Relaxed structures: P213 CoSi(110) on P21/c MoO2(10-1)

4 cells of CoSi(110) on 4 of MoO2(10-1), with [1-11] along [111]; the film is strained by +3.1% and −2.9% in the plane and +0.1% along its normal. The learned potential PET-MAD placed the film on the substrate, for up to three pairs of terminations. DFT then relaxed up to 6 Å on each side of the interface, with the rest of the substrate held and the rest of the film rigid, and the same atoms of each slab alone.

The interface (64 Co, 40 Mo, 80 O and 64 Si atoms), relaxed in r2SCAN+rVV10:
248
Lattice="4.8651 5.5687 0 -9.7303 11.1374 0 0 0 38.4" pbc="T T F"
O -2.363 3.88 6.853
O 2.502 3.88 6.853
O -7.228 9.448 6.853
O -2.363 9.448 6.853
O -1.861 6.764 7.151
O 3.004 6.764 7.151
O -6.726 12.333 7.151
O -1.861 12.333 7.151
Mo -2.42 5.237 8.171
Mo 2.446 5.237 8.171
Mo -7.285 10.806 8.171
Mo -2.42 10.806 8.171
Mo -2.364 8.215 8.318
Mo 2.501 8.215 8.318
Mo -7.229 13.784 8.318
Mo -2.364 13.783 8.318
O -3.52 6.735 9.044
O 1.345 6.735 9.044
O -8.385 12.303 9.044
O -3.52 12.303 9.044
O 1.301 3.983 9.207
O -3.564 9.552 9.207
O 1.301 9.552 9.207
O -3.564 15.12 9.207
O -1.079 5.324 9.469
O 3.786 5.324 9.469
O -5.944 10.893 9.469
O -1.079 10.893 9.469
O -0.999 2.633 9.594
O -5.864 8.202 9.594
O -0.999 8.202 9.594
O -5.864 13.77 9.594
Mo 0.01 1.041 10.578
Mo -4.855 6.609 10.578
Mo 0.01 6.609 10.578
Mo -4.855 12.178 10.578
Mo -0.041 4.136 10.699
Mo -4.906 9.704 10.699
Mo -0.041 9.704 10.699
Mo -4.906 15.273 10.699
O 0.969 2.561 11.558
O -3.896 8.13 11.558
O 0.969 8.13 11.558
O -3.896 13.698 11.558
O -3.783 5.424 11.718
O 1.082 5.424 11.718
O -8.648 10.992 11.718
O -3.783 10.992 11.718
O -1.377 6.765 11.897
O 3.488 6.765 11.897
O -6.242 12.334 11.897
O -1.377 12.334 11.897
O -1.464 4.048 12.055
O 3.401 4.048 12.055
O -6.33 9.617 12.055
O -1.464 9.617 12.055
Mo -2.471 8.04 12.958
Mo 2.395 8.04 12.958
Mo -7.336 13.609 12.958
Mo -2.471 13.609 12.958
Mo -2.395 5.574 13.121
Mo 2.471 5.574 13.121
Mo -7.26 11.142 13.121
Mo -2.395 11.142 13.121
O -3.405 3.997 13.979
O 1.431 3.993 13.987
O -8.292 9.567 13.96
O -3.42 9.56 13.984
O -3.508 6.862 14.143
O 1.334 6.855 14.137
O -8.405 12.422 14.137
O -3.561 12.421 14.093
O -5.974 13.763 14.34
O -1.111 2.626 14.375
O -5.95 8.203 14.368
O -1.078 8.207 14.352
O -0.995 5.488 14.541
O 3.881 5.511 14.498
O -5.864 11.043 14.504
O -0.963 11.071 14.501
Mo -4.835 15.055 15.327
Mo 0.025 3.912 15.404
Mo -4.799 9.485 15.399
Mo 0.069 9.498 15.367
Mo -0.028 7.028 15.545
Mo -4.913 12.554 15.501
Mo -0.049 1.442 15.557
Mo -4.841 7.045 15.55
O -3.825 11.03 16.324
O 1.03 5.404 16.361
O -3.79 5.45 16.397
O -8.695 11.012 16.386
O -3.711 13.822 16.372
O 1.18 2.696 16.482
O -3.675 8.334 16.545
O 1.144 8.294 16.529
O 3.584 4.149 16.741
O -6.192 9.67 16.849
O -1.264 9.676 16.779
O -1.303 4.059 16.909
O -1.346 6.958 17.039
O -6.222 12.426 17.045
O -1.342 12.537 16.96
O 3.442 6.912 17.059
Mo -2.438 11.001 17.745
Mo 2.529 2.918 17.813
Mo 2.341 5.344 17.767
Mo -2.471 5.367 17.836
Mo -7.437 10.884 17.815
Mo -2.506 13.981 17.834
Mo -2.512 2.949 18.032
Mo -2.311 8.592 18.028
O 1.178 6.77 18.63
O -4.141 15.093 18.627
O 1.045 4.027 18.733
O -3.466 6.976 18.651
O -3.472 12.452 18.655
O -8.358 12.511 18.848
O -3.727 9.91 18.852
O 1.04 9.882 18.948
Si -0.088 6.6 19.712
Si -0.659 10.344 19.683
Si 1.256 2.669 19.937
Si -6.82 9.352 20.007
Co -2.258 12.431 20.116
Co -0.228 4.33 20.21
Si -2.862 6.812 20.216
Si -4.891 15.047 20.173
Si -1.414 2.362 20.334
Co -1.218 8.296 20.432
Si -3.823 10.734 20.351
Co -8.189 11.237 20.424
Co -2.723 4.591 20.594
Co 3.646 5.82 21.018
Co -4.822 12.9 21.097
Co 2.813 3.448 21.234
Co -3.748 8.655 21.229
Co -4.728 6.187 21.332
Co 1.383 7.609 21.327
Co -5.761 10.499 21.407
Si 1.488 5.305 21.708
Co 0.455 2.087 21.871
Co -0.764 6.151 21.902
Si -5.811 8.084 21.894
Si 0.226 9.483 21.888
Co -1.968 10.386 21.851
Si -6.94 12.393 21.895
Co -3.081 14.618 21.889
Si -0.894 4.008 22.418
Si -3.146 12.35 22.431
Si -1.992 8.159 22.524
Si -9.248 10.985 22.451
Si -2.932 5.709 22.795
Si 3.122 7.122 22.822
Si -5.283 14.126 22.878
Si -4.123 9.945 22.951
Si 1.696 3.201 23.428
Co -2.932 3.487 23.434
Co 3.186 4.85 23.423
Si 0.484 7.318 23.439
Co -4.12 7.603 23.505
Si -6.796 10.166 23.5
Si -0.746 11.506 23.466
Co -5.318 11.858 23.508
Co 0.521 5.161 24.079
Co -6.77 7.96 24.098
Co -0.689 9.333 24.116
Co -7.987 12.167 24.101
Co -0.412 2.759 24.319
Co -1.608 6.909 24.361
Co -2.815 11.115 24.368
Co -4.028 15.314 24.362
Si -0.352 0.494 24.982
Si -1.564 4.649 24.982
Co -3.747 5.48 24.992
Co 2.325 6.88 24.98
Si -2.779 8.826 25.009
Co -4.978 9.672 25.029
Si -3.987 13.03 25.003
Co -6.188 13.864 24.994
Si 2.273 4.686 25.579
Si -5.025 7.47 25.579
Si 1.057 8.863 25.579
Si -6.241 11.647 25.579
Si 1.356 2.27 25.972
Si 0.14 6.446 25.972
Si -7.158 9.231 25.972
Si -1.076 10.623 25.972
Co 0.133 4.159 26.531
Co -1.083 8.336 26.531
Co -8.381 11.12 26.531
Co -2.3 12.512 26.531
Si -1.347 2.479 26.557
Si -2.563 6.655 26.557
Si -3.78 10.832 26.557
Si -4.996 15.008 26.557
Co -2.52 4.472 27.184
Co 3.561 5.864 27.184
Co -3.736 8.649 27.184
Co -4.953 12.825 27.184
Co 2.635 3.454 27.433
Co -4.662 6.238 27.433
Co 1.419 7.63 27.433
Co -5.879 10.414 27.433
Co 0.514 2.014 28.072
Si 1.456 5.348 28.108
Co -0.702 6.191 28.072
Si -5.842 8.132 28.108
Si 0.24 9.524 28.108
Co -1.918 10.367 28.072
Si -7.058 12.308 28.108
Co -3.135 14.544 28.072
Si -0.747 4.001 28.662
Si -1.963 8.177 28.662
Si -9.261 10.962 28.662
Si -3.18 12.354 28.662
Si -2.913 5.752 29.021
Si 3.168 7.145 29.021
Si -4.129 9.929 29.021
Si -5.346 14.105 29.021
Co -2.929 3.458 29.533
Co 3.152 4.85 29.533
Co -4.145 7.635 29.533
Co -5.362 11.811 29.533
Si 1.647 3.154 29.805
Si 0.431 7.331 29.805
Si -6.867 10.115 29.805
Si -0.785 11.507 29.805
Co 0.539 5.152 30.296
Co -6.759 7.936 30.296
Co -0.678 9.328 30.296
Co -7.975 12.113 30.296
Co -0.488 2.763 30.475
Co -1.705 6.94 30.475
Co -2.921 11.116 30.475
Co -4.137 15.293 30.475
Si -0.36 0.521 31.108
Si -1.576 4.698 31.108
Co -3.745 5.484 31.093
Co 2.336 6.876 31.093
Si -2.792 8.874 31.108
Co -4.961 9.66 31.093
Si -4.008 13.051 31.108
Co -6.178 13.837 31.093
Si 2.382 4.662 31.678
Si -4.916 7.447 31.678
Si 1.166 8.839 31.678
Si -6.132 11.623 31.678

The strained slab of P213 CoSi(110) alone (64 Co and 64 Si atoms), relaxed in r2SCAN+rVV10:
128
Lattice="4.8651 5.5687 0 -9.7303 11.1374 0 0 0 25.6" pbc="T T F"
Si 1.242 2.28 6.836
Si 0.025 6.456 6.836
Si -7.272 9.241 6.836
Si -1.191 10.633 6.836
Si -1.375 2.576 7.391
Co 0.148 4.221 7.435
Si -2.591 6.753 7.391
Co -1.068 8.397 7.435
Si -3.808 10.929 7.391
Co -8.366 11.181 7.435
Co -2.284 12.574 7.435
Si -5.024 15.106 7.391
Co -2.43 4.589 8.099
Co 3.652 5.981 8.099
Co -3.646 8.765 8.099
Co -4.862 12.942 8.099
Co 2.633 3.514 8.245
Co -4.665 6.299 8.245
Co 1.417 7.691 8.245
Co -5.881 10.475 8.245
Si 1.546 5.425 8.823
Si -5.752 8.209 8.823
Si 0.33 9.601 8.823
Si -6.968 12.386 8.823
Co 0.543 2.088 8.979
Co -0.673 6.264 8.98
Co -1.889 10.441 8.979
Co -3.105 14.617 8.979
Si -0.729 4.064 9.515
Si -1.945 8.24 9.515
Si -9.243 11.025 9.515
Si -3.162 12.417 9.515
Si -2.896 5.828 9.888
Si 3.186 7.221 9.888
Si -4.112 10.005 9.888
Si -5.328 14.181 9.888
Si 1.739 3.258 10.473
Co -2.872 3.537 10.476
Co 3.209 4.929 10.476
Si 0.522 7.435 10.473
Co -4.088 7.713 10.476
Si -6.775 10.219 10.473
Si -0.694 11.611 10.473
Co -5.304 11.89 10.476
Co 0.566 5.253 11.135
Co -6.731 8.037 11.135
Co -0.65 9.429 11.135
Co -7.948 12.213 11.135
Co -0.359 2.832 11.398
Co -1.575 7.008 11.398
Co -2.792 11.185 11.398
Co -4.008 15.362 11.398
Si -0.309 0.56 12.021
Si -1.525 4.736 12.021
Co -3.715 5.573 12.014
Co 2.366 6.965 12.014
Si -2.742 8.913 12.021
Co -4.932 9.75 12.014
Si -3.958 13.089 12.021
Co -6.148 13.926 12.014
Si 2.312 4.765 12.605
Si -4.986 7.549 12.605
Si 1.095 8.941 12.605
Si -6.202 11.726 12.605
Si 1.395 2.349 12.997
Si 0.179 6.525 12.997
Si -7.119 9.309 12.997
Si -1.038 10.702 12.997
Si -1.308 2.558 13.582
Co 0.172 4.238 13.556
Si -2.525 6.734 13.582
Co -1.045 8.414 13.556
Si -3.741 10.911 13.582
Co -8.343 11.199 13.556
Co -2.261 12.591 13.556
Si -4.957 15.087 13.582
Co -2.481 4.551 14.21
Co 3.6 5.943 14.21
Co -3.698 8.727 14.21
Co -4.914 12.904 14.21
Co 2.674 3.532 14.459
Co -4.624 6.317 14.459
Co 1.458 7.709 14.459
Co -5.84 10.493 14.459
Co 0.553 2.093 15.097
Si 1.494 5.426 15.134
Co -0.663 6.269 15.097
Si -5.803 8.21 15.134
Si 0.278 9.603 15.134
Co -1.88 10.446 15.097
Si -7.019 12.387 15.134
Co -3.096 14.622 15.097
Si -0.708 4.079 15.687
Si -1.925 8.256 15.687
Si -9.222 11.04 15.687
Si -3.141 12.432 15.687
Si -2.874 5.831 16.047
Si 3.207 7.223 16.047
Si -4.091 10.008 16.047
Si -5.307 14.184 16.047
Co -2.89 3.537 16.559
Co 3.191 4.929 16.559
Co -4.107 7.713 16.559
Co -5.323 11.89 16.559
Si 1.686 3.233 16.831
Si 0.47 7.409 16.831
Si -6.828 10.194 16.831
Si -0.747 11.586 16.831
Co 0.577 5.23 17.322
Co -6.72 8.015 17.322
Co -0.639 9.407 17.322
Co -7.937 12.191 17.322
Co -0.45 2.842 17.501
Co -1.666 7.018 17.501
Co -2.882 11.195 17.501
Co -4.098 15.371 17.501
Si -0.321 0.6 18.133
Si -1.537 4.776 18.133
Co -3.706 5.562 18.118
Co 2.375 6.954 18.118
Si -2.753 8.953 18.133
Co -4.923 9.739 18.118
Si -3.97 13.129 18.133
Co -6.139 13.915 18.118
Si 2.421 4.741 18.703
Si -4.877 7.525 18.703
Si 1.204 8.917 18.703
Si -6.093 11.702 18.703
